Computed properties of Rb3TaTe2Po2 (Fmm2)

Rb3TaTe2Po2 was derived from Rb3TaSe2Po2 (Fmm2; itself a constructed crystal) by replacing Se by Te.

Method
Structure relaxed by r2SCAN in our DFT code. Also run on that structure: the hybrid HSE06 (our DFT code). Relaxed separately: PBEsol (our DFT code).

Computing times, on virtual CPUs of a shared AMD EPYC server
Method | k-points | One run
r2SCAN (our DFT code) | 4×4×4 | 2.2 min on 1 CPU
PBEsol (our DFT code) | 4×4×4 | 86 s on 1 CPU
r2SCAN+D3(BJ)-ATM (our DFT code) | 4×4×4 | 72 s on 1 CPU
MVS (VASP) | 4×4×4 | not given
HSE06 (our DFT code) | 3×3×3 | 71 s on 4 CPUs
One run is the wall time to compute the 8-atom cell from scratch, at fixed geometry with those k-points, plus any analysis of its bands, orbitals and charges, which differs between methods.

Spin-orbit coupling is left out of the properties listed below, though the crystal holds Te. Spin-orbit coupling splits the 6p bands of Po by 2 eV or more, so the gaps, masses and densities of states of a method without it are rough.

Properties
Band gap (eV): r2SCAN gives 1.54, HSE06 gives 1.92, PBEsol gives 1.22
Formation energy (eV/atom): r2SCAN gives −0.856, PBEsol gives −0.602
Volume per atom (Å³): r2SCAN gives 45.28, PBEsol gives 42.89
Mean static permittivity: r2SCAN gives 8.0
Harmonic-mean electron mass (m_e): r2SCAN gives 0.897, PBEsol gives 0.837
Harmonic-mean hole mass (m_e): r2SCAN gives 0.79, PBEsol gives 0.70

In r2SCAN the gap is direct; the valence edge is mainly Po p and Te p; the conduction edge is mainly Ta d.

Stability
At 0 K, r2SCAN finds no imaginary vibration at the zone centre, though PBEsol finds almost no stiffness against one strain.

Structure
The crystal is orthorhombic (Fmm2). Its primitive cell in extended XYZ format, in Å:
8
Lattice="0 6.8151 4.5537 5.8358 0 4.5537 5.8358 6.8151 0" pbc="T T T"
Te 7.94 6.815 2.889
Te 3.732 6.815 2.889
Rb 5.836 6.815 8.99
Rb 2.918 3.408 3.757
Rb 8.754 10.223 8.311
Ta 5.836 6.815 4.428
Po 5.836 4.535 5.927
Po 5.836 9.095 5.927

Ta has 2 Po at 2.73 and 2 Te at 2.61 Å.